Relaxed structures: Im-3m V(100) on Fd-3m LaMg2(100)

9 cells of V(100) on 2 of LaMg2(100), with [010] along [001]; the film is strained by −2.0% and −2.0% in the plane and +2.1% along its normal. The learned potential PET-MAD placed the film on the substrate, for up to three pairs of terminations. DFT then relaxed up to 6 Å on each side of the interface, with the rest of the substrate held and the rest of the film rigid, and the same atoms of each slab alone.

The interface (La12Mg24V72), relaxed in r2SCAN+rVV10:
108
Lattice="6.1934 6.1934 0 -6.1934 6.1934 0 0 0 38.4" pbc="T T F"
Mg -4.662 6.196 7.427
Mg -1.537 6.193 7.428
Mg 1.531 6.196 7.427
Mg 4.656 6.193 7.428
La -0.009 3.093 8.47
La -0.009 9.287 8.47
Mg -3.101 4.625 9.477
Mg 3.092 4.625 9.477
Mg -3.097 7.764 9.479
Mg 3.096 7.764 9.479
La -0.006 6.197 10.447
La 6.188 6.197 10.447
Mg -1.548 3.099 11.647
Mg -1.548 9.293 11.647
Mg 1.549 3.096 11.651
Mg 1.549 9.29 11.651
La -3.097 6.193 12.71
La 3.097 6.193 12.71
Mg 0 1.548 13.805
Mg 0 4.645 13.805
Mg 0 7.742 13.805
Mg 0 10.838 13.805
La -3.096 3.098 14.819
La 3.097 3.1 14.848
Mg -4.614 6.176 15.892
Mg -1.577 6.176 15.892
Mg 1.582 6.213 15.894
Mg 4.617 6.213 15.896
La 0.211 3.091 17.402
La -0.205 9.28 17.404
Mg -3.094 4.491 18.124
Mg 3.101 7.901 18.14
Mg 3.101 4.8 18.192
Mg -3.094 7.585 18.191
La 0.003 6.192 18.847
La -6.187 6.192 18.851
V -1.049 3.09 20.546
V -3.09 9.288 20.456
V 1.06 9.281 20.546
V 1.284 1.453 20.595
V 1.275 4.728 20.597
V -1.272 7.643 20.594
V -1.264 10.92 20.595
V -3.091 5.458 20.747
V 3.103 6.901 20.747
V -5.151 5.179 21.98
V -1.03 5.178 21.98
V 1.042 7.191 21.981
V 5.167 7.191 21.98
V 3.104 9.279 21.969
V 0.969 3.089 22.188
V 3.104 5.087 22.203
V -3.09 7.283 22.199
V -0.955 9.281 22.187
V -1.111 3.088 23.521
V -3.089 5.146 23.544
V 3.105 7.223 23.545
V 1.127 9.281 23.52
V 0.987 1.006 23.595
V 0.985 5.171 23.597
V -0.971 7.199 23.596
V -0.969 11.364 23.596
V -3.088 9.282 23.715
V -3.088 3.088 25.054
V 1.009 3.089 25.136
V 3.105 5.146 25.145
V -5.142 5.151 25.095
V -1.035 5.151 25.095
V -3.089 7.224 25.144
V 1.051 7.219 25.095
V 5.159 7.219 25.096
V -0.992 9.282 25.136
V -1.025 3.088 26.611
V -3.089 5.153 26.611
V 1.04 5.153 26.611
V -5.154 7.217 26.611
V -1.025 7.217 26.611
V 3.104 7.217 26.611
V -3.089 9.282 26.611
V 1.04 9.282 26.611
V -1.025 11.346 26.611
V 1.038 3.087 28.163
V -1.026 5.151 28.163
V 3.103 5.151 28.163
V -3.091 7.216 28.163
V 1.038 7.216 28.163
V 5.167 7.216 28.163
V -1.026 9.28 28.163
V 3.103 9.28 28.163
V 1.038 11.345 28.163
V -1.027 3.083 29.681
V -3.092 5.147 29.681
V 1.037 5.147 29.681
V -5.156 7.212 29.681
V -1.027 7.212 29.681
V 3.102 7.212 29.681
V -3.092 9.276 29.681
V 1.037 9.276 29.681
V -1.027 11.341 29.681
V 1.033 3.079 31.065
V -1.032 5.144 31.065
V 3.098 5.144 31.065
V -3.096 7.208 31.065
V 1.033 7.208 31.065
V 5.162 7.208 31.065
V -1.031 9.273 31.065
V 3.097 9.273 31.065
V 1.033 11.337 31.065

The strained slab of Im-3m V(100) alone (V72), relaxed in r2SCAN+rVV10:
72
Lattice="6.1934 6.1934 0 -6.1934 6.1934 0 0 0 24" pbc="T T F"
V -1.025 3.081 6.832
V -3.089 5.146 6.832
V 1.04 5.146 6.832
V -5.154 7.21 6.832
V -1.025 7.21 6.832
V 3.104 7.21 6.832
V -3.089 9.275 6.832
V 1.04 9.275 6.832
V -1.025 11.339 6.832
V -1.021 1.021 8.194
V -3.086 3.085 8.194
V 1.043 3.085 8.194
V -5.15 5.15 8.194
V -1.021 5.15 8.194
V 3.108 5.15 8.194
V -3.086 7.214 8.194
V 1.043 7.214 8.194
V -1.021 9.278 8.194
V -1.02 3.086 9.692
V -3.084 5.151 9.692
V 1.045 5.151 9.692
V -5.149 7.215 9.692
V -1.02 7.215 9.692
V 3.109 7.215 9.692
V -3.084 9.28 9.692
V 1.045 9.28 9.692
V -1.02 11.344 9.692
V -1.018 1.024 11.257
V -3.083 3.088 11.257
V 1.046 3.088 11.257
V -5.147 5.152 11.257
V -1.018 5.152 11.257
V 3.11 5.152 11.257
V -3.083 7.217 11.257
V 1.046 7.217 11.257
V -1.019 9.281 11.257
V -1.018 3.089 12.738
V -3.082 5.153 12.738
V 1.047 5.153 12.738
V -5.146 7.218 12.738
V -1.018 7.218 12.738
V 3.112 7.218 12.738
V -3.082 9.282 12.738
V 1.047 9.282 12.738
V -1.017 11.347 12.738
V -1.019 1.023 14.29
V -3.083 3.087 14.29
V 1.046 3.087 14.29
V -5.148 5.152 14.29
V -1.019 5.152 14.29
V 3.11 5.152 14.29
V -3.083 7.216 14.29
V 1.046 7.216 14.29
V -1.019 9.281 14.29
V -1.02 3.083 15.807
V -3.084 5.148 15.807
V 1.045 5.148 15.807
V -5.149 7.212 15.807
V -1.02 7.212 15.807
V 3.109 7.212 15.807
V -3.084 9.277 15.807
V 1.045 9.277 15.807
V -1.02 11.341 15.807
V 1.04 3.08 17.191
V -1.024 5.144 17.191
V 3.105 5.144 17.191
V -3.089 7.209 17.191
V 1.04 7.209 17.191
V 5.169 7.209 17.191
V -1.024 9.273 17.191
V 3.105 9.273 17.191
V 1.04 11.338 17.191

The interface (La12Mg24V72), relaxed in r2SCAN+rVV10:
108
Lattice="6.1934 6.1934 0 -6.1934 6.1934 0 0 0 38.4" pbc="T T F"
Mg -1.229 6.186 7.156
Mg 4.965 6.186 7.156
La 0.02 3.088 8.169
La 0.02 9.282 8.169
Mg -3.083 4.647 9.079
Mg 3.111 4.647 9.079
Mg -3.083 7.735 9.079
Mg 3.111 7.735 9.079
La -0.031 6.196 10.141
La 6.163 6.196 10.141
Mg -1.548 3.097 11.28
Mg 1.558 3.096 11.274
Mg -1.548 9.291 11.28
Mg 1.559 9.29 11.274
La -3.102 6.192 12.394
La 3.091 6.192 12.394
Mg 0 1.548 13.428
Mg 0 4.645 13.428
Mg 0 7.742 13.428
Mg 0 10.838 13.428
La 3.064 3.097 14.612
La 3.05 9.29 14.823
Mg -1.617 6.137 15.667
Mg -4.641 6.16 15.672
Mg 1.553 6.226 15.673
Mg 4.577 6.249 15.667
La -0.185 9.29 16.349
La 0.171 3.096 16.425
Mg 3.086 4.52 17.983
Mg -3.106 7.864 17.983
Mg -3.263 4.745 18.255
Mg 2.93 7.637 18.255
La -0.101 6.135 18.815
La 6.093 6.247 18.815
Mg -1.055 3.094 19.362
Mg 0.617 9.287 19.353
V 1.463 3.094 20.481
V -1.823 9.288 20.58
V 2.875 5.184 20.75
V -3.318 7.197 20.75
V -5.058 5.236 21.005
V -1.603 5.26 20.994
V 1.135 7.145 21.006
V 4.591 7.12 20.995
V 2.88 9.287 20.973
V 0.756 1.108 22.251
V -1.234 3.093 22.303
V 0.755 5.079 22.251
V 4.981 5.089 22.269
V -1.212 7.291 22.269
V 0.788 9.287 22.308
V 2.871 3.094 22.354
V -3.327 5.182 22.522
V 2.866 7.2 22.522
V 0.806 3.094 23.84
V -1.26 9.288 23.83
V 2.865 5.131 23.879
V -1.234 5.176 23.868
V -3.328 7.25 23.878
V 0.781 7.202 23.864
V 4.959 7.205 23.868
V 2.869 9.287 23.935
V 0.781 11.372 23.864
V 2.865 3.094 25.336
V 0.796 1.036 25.369
V -1.251 3.094 25.396
V -3.325 5.163 25.428
V 0.796 5.152 25.37
V 4.942 5.152 25.372
V -1.251 7.23 25.372
V 2.868 7.219 25.428
V 0.794 9.287 25.395
V 0.804 3.094 26.878
V -1.26 5.158 26.878
V 2.869 5.158 26.878
V -3.325 7.222 26.878
V 0.804 7.222 26.878
V 4.933 7.222 26.878
V -1.26 9.287 26.878
V 2.869 9.287 26.878
V 0.804 11.351 26.878
V 0.802 1.027 28.43
V -1.262 3.092 28.43
V 2.867 3.092 28.43
V -3.326 5.156 28.43
V 0.802 5.156 28.43
V 4.931 5.156 28.43
V -1.262 7.221 28.43
V 2.867 7.221 28.43
V 0.802 9.285 28.43
V 0.802 3.088 29.948
V -1.263 5.153 29.948
V 2.866 5.152 29.948
V -3.327 7.217 29.948
V 0.802 7.217 29.948
V 4.931 7.217 29.948
V -1.263 9.281 29.948
V 2.866 9.282 29.948
V 0.802 11.346 29.948
V 0.797 1.02 31.331
V -1.267 3.085 31.331
V 2.862 3.085 31.331
V -3.332 5.149 31.331
V 0.797 5.149 31.331
V 4.926 5.149 31.331
V -1.267 7.213 31.331
V 2.862 7.213 31.331
V 0.797 9.278 31.331

The interface (La12Mg24V72), relaxed in r2SCAN+rVV10:
108
Lattice="6.1934 6.1934 0 -6.1934 6.1934 0 0 0 38.4" pbc="T T F"
La -3.092 3.091 7.527
La -3.092 9.284 7.527
Mg -4.665 6.189 8.296
Mg -1.536 6.191 8.291
Mg 1.529 6.189 8.296
Mg 4.658 6.191 8.291
La 0 3.091 9.342
La 0 9.284 9.342
Mg -3.095 4.644 10.489
Mg 3.099 4.644 10.489
Mg -3.092 7.74 10.491
Mg 3.101 7.74 10.491
La -0.003 0.003 11.57
La -0.003 6.196 11.57
Mg -1.548 3.097 12.64
Mg 1.548 3.097 12.64
Mg -1.548 9.29 12.64
Mg 1.548 9.29 12.64
La -3.097 6.193 13.735
La 3.097 6.193 13.735
Mg -0.021 4.707 14.936
Mg 0.143 1.525 15.019
Mg -0.063 7.702 14.953
Mg 0.104 10.776 14.978
La 3.172 9.119 15.584
La 3.097 3.26 15.691
Mg 4.47 6.11 16.688
Mg -1.867 5.817 17.338
Mg 1.519 6.516 17.313
Mg -5.384 5.579 18.098
La 0.154 3.457 18.256
La -0.597 8.84 18.437
Mg -3.558 7.681 18.525
Mg 2.75 9.453 18.674
Mg 3.04 4.811 19.022
Mg 4.599 7.316 19.175
V -3.461 5.47 20.453
V -1.456 3.655 20.638
V 0.61 5.309 20.609
V -1.449 6.992 20.61
V 2.302 7.312 20.639
V 0.788 0.997 20.724
V 0.888 9.741 20.717
V 2.787 2.855 20.876
V 5.111 5.204 20.86
V 0.653 3.213 22.106
V 2.751 5.24 22.06
V 0.637 7.376 22.14
V 4.74 7.378 22.074
V 2.741 9.428 22.07
V -1.399 5.312 22.225
V -1.354 9.397 22.152
V -3.452 7.307 22.287
V 0.698 11.527 22.335
V -1.423 3.214 23.63
V 0.71 5.258 23.645
V 2.726 7.339 23.593
V 0.594 1.221 23.713
V 2.724 3.253 23.666
V -3.468 5.308 23.748
V 4.732 5.315 23.675
V -1.352 7.384 23.705
V 0.657 9.423 23.706
V 0.633 3.244 25.186
V -1.406 5.307 25.206
V 2.708 5.298 25.166
V -3.485 7.375 25.239
V 0.657 7.364 25.184
V 4.748 7.377 25.172
V -1.413 9.435 25.223
V 2.711 9.426 25.198
V 0.641 11.513 25.252
V 0.636 1.182 26.698
V -1.429 3.246 26.698
V 2.7 3.246 26.698
V -3.493 5.311 26.698
V 0.636 5.311 26.698
V 4.765 5.311 26.698
V -1.429 7.375 26.698
V 2.7 7.375 26.698
V 0.636 9.44 26.698
V 0.634 3.245 28.251
V -1.43 5.309 28.251
V 2.699 5.309 28.251
V -3.495 7.374 28.251
V 0.634 7.374 28.251
V 4.763 7.374 28.251
V -1.43 9.438 28.251
V 2.699 9.438 28.251
V 0.634 11.503 28.251
V 0.634 1.176 29.768
V -1.431 3.241 29.768
V 2.698 3.241 29.768
V -3.495 5.305 29.768
V 0.633 5.305 29.768
V 4.763 5.305 29.768
V -1.431 7.37 29.768
V 2.698 7.37 29.768
V 0.634 9.434 29.768
V 0.629 3.237 31.152
V -1.435 5.302 31.152
V 2.694 5.302 31.152
V -3.5 7.366 31.152
V 0.629 7.366 31.152
V 4.758 7.366 31.152
V -1.435 9.431 31.152
V 2.694 9.431 31.152
V 0.629 11.495 31.152
